Relaxed structures: P63/mmc Mo2GaC(0001) on Pm-3m ErMg(110)

10 cells of Mo2GaC(0001) on 4 of ErMg(110), with [1-100] along [1-10]; the film is strained by +0.5% and −1.6% in the plane and +0.7% along its normal. The learned potential PET-MAD placed the film on the substrate, for up to three pairs of terminations. DFT then relaxed up to 6 Å on each side of the interface, with the rest of the substrate held and the rest of the film rigid, and the same atoms of each slab alone.

The interface (20 C, 20 Er, 20 Ga, 20 Mg and 40 Mo atoms), relaxed in r2SCAN+rVV10:
120
Lattice="0 5.3012 0 -14.9941 0 0 0 0 38.4" pbc="T T F"
Mg -13.121 2.641 6.99
Mg -9.373 2.641 6.99
Mg -5.624 2.641 6.99
Mg -1.876 2.641 6.99
Er -11.246 5.29 7.144
Er -7.498 5.29 7.144
Er -3.749 5.29 7.144
Er -0.001 5.29 7.144
Er -11.251 2.649 9.679
Er -7.502 2.649 9.679
Er -3.754 2.649 9.679
Er -0.005 2.649 9.679
Mg -13.12 0 9.763
Mg -9.371 0 9.763
Mg -5.622 0 9.763
Mg -1.874 0 9.763
Er -11.246 0 12.413
Er -7.497 0 12.413
Er -3.749 0 12.413
Er 0 0 12.413
Mg -13.12 2.651 12.413
Mg -9.371 2.651 12.413
Mg -5.623 2.651 12.413
Mg -1.874 2.651 12.413
Er -14.989 2.654 15.045
Mg -13.123 5.292 15.02
Mg -1.853 5.297 15.032
Mg -9.386 0.003 15.069
Mg -5.606 0.002 15.07
Er -11.25 2.658 15.06
Er -7.496 2.667 15.065
Er -3.732 2.661 15.059
Er -3.631 0.093 17.76
Er -7.504 0.239 17.772
Mg -13.168 2.631 17.85
Er -14.946 5.217 17.768
Er -11.351 5.281 17.774
Mg -1.753 2.679 17.867
Mg -9.447 2.788 17.89
Mg -5.576 2.856 17.894
Mo -11.777 1.64 20.229
Mo -14.829 1.672 20.19
Mo -13.292 4.272 20.236
Mo -8.805 1.523 20.327
Mo -5.82 1.495 20.333
Mo -2.862 1.59 20.277
Mo -7.299 4.139 20.307
Mo -10.255 4.223 20.304
Mo -4.378 4.189 20.313
Mo -1.374 4.256 20.263
C -13.317 0.744 21.331
C -10.326 0.685 21.432
C -1.317 0.726 21.365
C -2.834 3.344 21.443
C -14.817 3.396 21.388
C -11.813 3.375 21.418
C -7.317 0.628 21.469
C -4.317 0.655 21.462
C -8.803 3.3 21.475
C -5.826 3.278 21.492
Mo -10.335 2.446 22.64
Mo -13.325 2.479 22.588
Mo -1.305 2.469 22.605
Mo -11.838 5.139 22.597
Mo -2.8 5.113 22.626
Mo -14.809 5.159 22.567
Mo -7.324 2.413 22.672
Mo -4.304 2.429 22.66
Mo -8.826 5.078 22.656
Mo -5.818 5.062 22.668
Ga -14.816 1.556 24.72
Ga -11.817 1.556 24.72
Ga -8.818 1.556 24.72
Ga -5.819 1.556 24.72
Ga -2.821 1.556 24.72
Ga -13.317 4.207 24.72
Ga -10.318 4.207 24.72
Ga -7.319 4.207 24.72
Ga -4.32 4.207 24.72
Ga -1.321 4.207 24.72
Mo -13.315 2.454 26.827
Mo -10.316 2.454 26.827
Mo -7.317 2.454 26.827
Mo -4.319 2.454 26.827
Mo -1.32 2.454 26.827
Mo -14.814 5.105 26.827
Mo -11.816 5.105 26.827
Mo -8.817 5.105 26.827
Mo -5.818 5.105 26.827
Mo -2.819 5.105 26.827
C -13.317 0.696 28.022
C -10.318 0.696 28.022
C -7.32 0.696 28.022
C -4.321 0.696 28.022
C -1.322 0.696 28.022
C -14.817 3.347 28.022
C -11.818 3.347 28.022
C -8.819 3.347 28.022
C -5.82 3.347 28.022
C -2.821 3.347 28.022
Mo -14.814 1.59 29.195
Mo -11.815 1.59 29.195
Mo -8.816 1.59 29.195
Mo -5.817 1.59 29.195
Mo -2.818 1.59 29.195
Mo -13.314 4.241 29.195
Mo -10.315 4.241 29.195
Mo -7.317 4.241 29.195
Mo -4.318 4.241 29.195
Mo -1.319 4.241 29.195
Ga -13.315 2.469 31.29
Ga -10.316 2.469 31.29
Ga -7.317 2.469 31.29
Ga -4.319 2.469 31.29
Ga -1.32 2.469 31.29
Ga -14.814 5.12 31.29
Ga -11.816 5.12 31.29
Ga -8.817 5.12 31.29
Ga -5.818 5.12 31.29
Ga -2.819 5.12 31.29

The strained slab of P63/mmc Mo2GaC(0001) alone (20 C, 20 Ga and 40 Mo atoms), relaxed in r2SCAN+rVV10:
80
Lattice="0 5.3012 0 -14.9941 0 0 0 0 25.6" pbc="T T F"
Mo -14.796 1.575 7.332
Mo -11.797 1.575 7.332
Mo -8.798 1.575 7.332
Mo -5.799 1.575 7.332
Mo -2.801 1.575 7.332
Mo -13.296 4.226 7.332
Mo -10.298 4.226 7.332
Mo -7.299 4.226 7.332
Mo -4.3 4.226 7.332
Mo -1.301 4.226 7.332
C -13.297 0.689 8.444
C -10.298 0.689 8.444
C -7.299 0.689 8.444
C -4.3 0.689 8.444
C -1.301 0.689 8.444
C -14.796 3.34 8.444
C -11.797 3.34 8.444
C -8.798 3.34 8.444
C -5.799 3.34 8.444
C -2.801 3.34 8.444
Mo -13.296 2.458 9.651
Mo -10.298 2.458 9.651
Mo -7.299 2.458 9.651
Mo -4.3 2.458 9.651
Mo -1.301 2.458 9.651
Mo -14.796 5.109 9.651
Mo -11.797 5.109 9.651
Mo -8.798 5.109 9.651
Mo -5.799 5.109 9.651
Mo -2.8 5.109 9.651
Ga -14.796 1.56 11.74
Ga -11.797 1.56 11.74
Ga -8.799 1.56 11.74
Ga -5.8 1.56 11.74
Ga -2.801 1.56 11.74
Ga -13.297 4.21 11.74
Ga -10.298 4.21 11.74
Ga -7.299 4.21 11.74
Ga -4.3 4.21 11.74
Ga -1.302 4.21 11.74
Mo -13.295 2.458 13.847
Mo -10.296 2.458 13.847
Mo -7.298 2.458 13.847
Mo -4.299 2.458 13.847
Mo -1.3 2.458 13.847
Mo -14.795 5.108 13.847
Mo -11.796 5.108 13.847
Mo -8.797 5.108 13.847
Mo -5.798 5.108 13.847
Mo -2.799 5.108 13.847
C -13.298 0.7 15.042
C -10.299 0.7 15.042
C -7.3 0.7 15.042
C -4.301 0.7 15.042
C -1.302 0.7 15.042
C -14.797 3.351 15.042
C -11.798 3.351 15.042
C -8.799 3.351 15.042
C -5.801 3.351 15.042
C -2.802 3.351 15.042
Mo -14.794 1.594 16.215
Mo -11.795 1.594 16.215
Mo -8.796 1.594 16.215
Mo -5.798 1.594 16.215
Mo -2.799 1.594 16.215
Mo -13.294 4.245 16.215
Mo -10.296 4.245 16.215
Mo -7.297 4.245 16.215
Mo -4.298 4.245 16.215
Mo -1.299 4.245 16.215
Ga -13.295 2.473 18.31
Ga -10.296 2.473 18.31
Ga -7.298 2.473 18.31
Ga -4.299 2.473 18.31
Ga -1.3 2.473 18.31
Ga -14.795 5.124 18.31
Ga -11.796 5.124 18.31
Ga -8.797 5.124 18.31
Ga -5.798 5.124 18.31
Ga -2.799 5.124 18.31

The interface (20 C, 20 Er, 20 Ga, 20 Mg and 40 Mo atoms), relaxed in r2SCAN+rVV10:
120
Lattice="0 5.3012 0 -14.9941 0 0 0 0 38.4" pbc="T T F"
Mg -13.121 2.641 7.101
Mg -9.373 2.641 7.101
Mg -5.624 2.641 7.101
Mg -1.876 2.641 7.101
Er -11.246 5.29 7.255
Er -7.498 5.29 7.255
Er -3.749 5.29 7.255
Er -0.001 5.29 7.255
Er -11.251 2.649 9.789
Er -7.502 2.649 9.789
Er -3.754 2.649 9.789
Er -0.005 2.649 9.789
Mg -13.12 0 9.873
Mg -9.371 0 9.873
Mg -5.622 0 9.873
Mg -1.874 0 9.873
Er -11.246 0 12.523
Er -7.497 0 12.523
Er -3.749 0 12.523
Er 0 0 12.523
Mg -13.12 2.651 12.523
Mg -9.371 2.651 12.523
Mg -5.623 2.651 12.523
Mg -1.874 2.651 12.523
Mg -13.105 0.001 15.142
Mg -9.385 0.001 15.142
Er -11.244 2.636 15.124
Er -14.961 2.661 15.137
Er -7.529 2.661 15.137
Mg -5.593 0.017 15.248
Mg -1.903 0.017 15.249
Er -3.748 2.682 15.163
Mg -13.055 2.576 17.846
Mg -9.432 2.574 17.846
Mg -5.675 2.747 17.831
Mg -1.82 2.75 17.831
Er -11.243 5.199 17.76
Er -14.902 5.298 17.82
Er -7.585 5.295 17.819
Er -3.747 0.172 18.1
Ga -11.235 1.668 20.137
Ga -12.861 4.218 20.113
Ga -9.615 4.223 20.112
Ga -5.52 1.272 20.223
Ga -1.961 1.269 20.222
Ga -14.129 1.522 20.199
Ga -8.341 1.528 20.197
Ga -3.739 3.556 20.15
Ga -0.875 3.947 20.204
Ga -6.601 3.953 20.203
Mo -11.236 4.999 22.238
Mo -12.743 2.354 22.318
Mo -9.729 2.354 22.317
Mo -5.227 4.948 22.349
Mo -14.258 4.983 22.298
Mo -8.213 4.984 22.296
Mo -6.732 2.324 22.364
Mo -3.738 2.267 22.359
Mo -0.745 2.323 22.364
Mo -2.25 4.948 22.35
C -12.734 0.566 23.441
C -9.737 0.567 23.44
C -6.725 0.54 23.503
C -3.738 0.523 23.527
C -0.752 0.54 23.504
C -14.226 3.228 23.498
C -8.245 3.229 23.497
C -5.232 3.182 23.519
C -2.245 3.181 23.52
C -11.235 3.254 23.456
Mo -11.236 1.448 24.631
Mo -14.223 1.438 24.665
Mo -8.248 1.438 24.663
Mo -5.24 1.417 24.7
Mo -2.237 1.417 24.701
Mo -12.726 4.123 24.654
Mo -9.745 4.124 24.653
Mo -6.744 4.09 24.692
Mo -3.739 4.058 24.698
Mo -0.733 4.089 24.692
Ga -12.736 2.333 26.769
Ga -9.737 2.333 26.769
Ga -6.738 2.333 26.769
Ga -3.739 2.333 26.769
Ga -0.74 2.333 26.769
Ga -14.235 4.984 26.769
Ga -11.236 4.984 26.769
Ga -8.237 4.984 26.769
Ga -5.239 4.984 26.769
Ga -2.24 4.984 26.769
Mo -14.232 1.442 28.862
Mo -11.233 1.442 28.862
Mo -8.235 1.442 28.862
Mo -5.236 1.442 28.862
Mo -2.237 1.442 28.862
Mo -12.733 4.092 28.862
Mo -9.734 4.092 28.862
Mo -6.735 4.092 28.862
Mo -3.736 4.092 28.862
Mo -0.738 4.092 28.862
C -12.735 0.56 30.107
C -9.736 0.56 30.107
C -6.737 0.56 30.107
C -3.738 0.56 30.107
C -0.739 0.56 30.107
C -14.234 3.21 30.107
C -11.235 3.21 30.107
C -8.236 3.21 30.107
C -5.237 3.21 30.107
C -2.239 3.21 30.107
Mo -12.732 2.323 31.218
Mo -9.733 2.323 31.218
Mo -6.735 2.323 31.218
Mo -3.736 2.323 31.218
Mo -0.737 2.323 31.218
Mo -14.232 4.974 31.218
Mo -11.233 4.974 31.218
Mo -8.234 4.974 31.218
Mo -5.235 4.974 31.218
Mo -2.236 4.974 31.218

The strained slab of P63/mmc Mo2GaC(0001) alone (20 C, 20 Ga and 40 Mo atoms), relaxed in r2SCAN+rVV10:
80
Lattice="0 5.3012 0 -14.9941 0 0 0 0 25.6" pbc="T T F"
Ga -14.234 1.416 7.264
Ga -11.235 1.416 7.264
Ga -8.236 1.416 7.264
Ga -5.238 1.416 7.264
Ga -2.239 1.416 7.264
Ga -12.735 4.066 7.264
Ga -9.736 4.066 7.264
Ga -6.737 4.066 7.264
Ga -3.738 4.066 7.264
Ga -0.739 4.066 7.264
Mo -12.734 2.318 9.414
Mo -9.735 2.318 9.414
Mo -6.736 2.318 9.414
Mo -3.737 2.318 9.414
Mo -0.739 2.318 9.414
Mo -14.233 4.969 9.414
Mo -11.235 4.969 9.414
Mo -8.236 4.969 9.414
Mo -5.237 4.969 9.414
Mo -2.238 4.969 9.414
C -12.734 0.556 10.583
C -9.735 0.556 10.583
C -6.737 0.556 10.583
C -3.738 0.556 10.583
C -0.739 0.556 10.583
C -14.234 3.207 10.583
C -11.235 3.207 10.583
C -8.236 3.207 10.583
C -5.237 3.207 10.583
C -2.238 3.207 10.583
Mo -14.233 1.442 11.763
Mo -11.235 1.442 11.763
Mo -8.236 1.442 11.763
Mo -5.237 1.442 11.763
Mo -2.238 1.442 11.763
Mo -12.734 4.093 11.763
Mo -9.735 4.093 11.763
Mo -6.736 4.093 11.763
Mo -3.738 4.093 11.763
Mo -0.739 4.093 11.763
Ga -12.735 2.335 13.859
Ga -9.736 2.335 13.859
Ga -6.737 2.335 13.859
Ga -3.739 2.335 13.859
Ga -0.74 2.335 13.859
Ga -14.234 4.985 13.859
Ga -11.236 4.985 13.859
Ga -8.237 4.985 13.859
Ga -5.238 4.985 13.859
Ga -2.239 4.985 13.859
Mo -14.232 1.443 15.952
Mo -11.233 1.443 15.952
Mo -8.234 1.443 15.952
Mo -5.235 1.443 15.952
Mo -2.236 1.443 15.952
Mo -12.732 4.094 15.952
Mo -9.733 4.094 15.952
Mo -6.735 4.094 15.952
Mo -3.736 4.094 15.952
Mo -0.737 4.094 15.952
C -12.734 0.561 17.197
C -9.735 0.561 17.197
C -6.736 0.561 17.197
C -3.737 0.561 17.197
C -0.739 0.561 17.197
C -14.233 3.212 17.197
C -11.235 3.212 17.197
C -8.236 3.212 17.197
C -5.237 3.212 17.197
C -2.238 3.212 17.197
Mo -12.732 2.325 18.308
Mo -9.733 2.325 18.308
Mo -6.734 2.325 18.308
Mo -3.735 2.325 18.308
Mo -0.736 2.325 18.308
Mo -14.231 4.976 18.308
Mo -11.232 4.976 18.308
Mo -8.233 4.976 18.308
Mo -5.235 4.976 18.308
Mo -2.236 4.976 18.308
